Relaxed surfaces of Sr2Hf3S8 (C2/m)

Miller indices refer to the conventional cell with roughly a = 14.4 Å, b = 7.6 Å, c = 6.5 Å, beta = 108.6°. A slab's termination, or an adsorbate's site, needn't be the most stable one. Unless it was free, the lattice is the bulk crystal's, which may come from another functional.

A (100) slab (6 Hf, 16 S and 4 Sr atoms), relaxed in r2SCAN+rVV10:
26
Lattice="6.453 0 0 0 7.5258 0 0 0 28.5698" pbc="T T F"
S 0.376 0 9.268
S 2.995 2.185 9.292
S 2.995 5.341 9.292
S 6.336 3.763 9.469
Sr 4.264 0 10.348
Hf 1.055 1.864 10.754
Hf 4.188 3.763 10.766
Hf 1.055 5.662 10.754
S 1.956 0 12.27
S 5.351 1.955 12.262
S 2.113 3.763 12.286
S 5.351 5.571 12.262
Sr 4.177 0 14.241
Sr 0.005 3.763 14.329
S 2.068 0 16.283
S 5.283 1.808 16.307
S 2.226 3.763 16.3
S 5.283 5.718 16.307
Hf 6.447 0 17.804
Hf 3.127 1.899 17.816
Hf 3.127 5.627 17.816
Sr 6.371 3.763 18.222
S 4.299 0 19.101
S 1.187 1.578 19.278
S 3.806 3.763 19.302
S 1.187 5.948 19.278

A (31-1) slab (9 Hf, 24 S and 6 Sr atoms), relaxed in r2SCAN+rVV10 with the first 13 atoms held:
39
Lattice="8.7883 0 0 0.1518 9.9124 0 0 0 25.8136" pbc="T T F"
S 8.087 4.44 11.464
S 3.019 5.073 11.588
Hf 0.841 6.3 12.014
S 7.64 7.861 12.217
S 2.235 8.497 12.56
Sr 4.866 7.115 12.732
Hf 0 0 12.907
Sr 4.074 2.798 13.081
S 6.705 1.415 13.254
S 1.3 2.051 13.597
Hf 8.1 3.612 13.8
S 5.921 4.839 14.225
S 0.853 5.473 14.35
S 6.204 1.109 7.705
S 2.516 0.292 7.754
S 2.203 3.723 8.015
Hf 4.138 2.016 8.543
Sr 8.174 2.967 8.863
S 5.382 4.202 9.078
Hf 3.331 5.485 9.272
Sr 7.229 8.744 9.346
S 1.139 7.028 9.457
S 4.533 7.638 9.64
Hf 2.512 9.223 9.918
S 0.25 0.658 10.471
S 4.013 1.029 10.753
S 4.927 8.883 15.061
S 8.69 9.255 15.343
Hf 6.429 0.689 15.895
S 4.407 2.275 16.174
S 7.801 2.885 16.357
Sr 1.711 1.168 16.467
Hf 5.609 4.427 16.542
S 3.558 5.711 16.735
Sr 0.766 6.945 16.95
Hf 4.802 7.896 17.271
S 6.737 6.189 17.798
S 2.736 8.803 18.108
S 6.424 9.62 18.06

A (42-1) slab (15 Hf, 40 S and 10 Sr atoms), relaxed in r2SCAN+rVV10:
65
Lattice="8.7883 0 0 -2.9187 14.6521 0 0 0 26.6858" pbc="T T F"
S 4.901 12.58 7.715
S 0.077 10.06 7.893
Sr 3.365 4.074 8.088
S 1.282 2.029 8.2
S 6.128 4.978 8.209
S 5.2 9.202 8.252
S 6.763 1.395 8.39
S 0.9 5.449 8.372
Hf -0.662 3.646 8.641
Hf -1.963 11.081 8.625
Sr 2.039 12.081 8.692
Hf -2.856 14.544 8.701
S -0.763 13.309 8.902
Sr 0.928 8.038 9.884
S 4.376 3.008 10.602
S 3.64 6.557 10.579
Hf 5.006 8.855 10.589
Hf 5.744 5.21 10.742
S 7.054 7.268 10.838
S 2.88 10.216 10.799
Hf 6.248 1.358 10.915
S 7.804 3.585 11.044
S -2.085 10.619 11.007
S 1.964 13.997 10.952
S 8.472 0.059 11.067
Sr 1.731 2.194 11.402
Sr -2.044 12.798 12.929
S 1.331 7.997 12.979
S 5.523 5.199 13.215
S 1.929 4.403 13.28
Hf 3.291 6.462 13.267
S 4.686 8.669 13.292
Hf 2.647 10.145 13.343
S 6.284 1.234 13.406
S 0.609 11.621 13.394
Hf 2.004 13.827 13.419
S 2.69 0.439 13.471
S 3.964 12.293 13.706
Sr -1.449 7.491 13.757
Sr 6.483 3.444 15.284
S 0.41 2.052 15.642
S -0.259 5.579 15.618
S 3.331 6.292 15.734
S -1.409 9.67 15.679
Hf 1.965 4.279 15.771
S -1.76 13.021 15.848
Hf 2.469 0.427 15.944
S 2.415 10.073 15.887
S 3.837 2.63 16.084
Hf 0.288 11.434 16.096
S 1.655 13.732 16.107
Sr 4.366 12.251 16.801
S 6.057 6.98 17.784
Hf 0.087 1.992 18.044
Hf -0.638 5.746 17.985
Sr 3.256 8.208 17.993
Hf -1.531 9.208 18.061
S 7.313 0.188 18.313
S 1.451 4.242 18.296
S 0.094 11.088 18.433
S 2.085 0.659 18.477
S 6.932 3.608 18.486
Sr 4.848 1.563 18.598
S 5.217 10.229 18.792
S 0.393 7.71 18.971
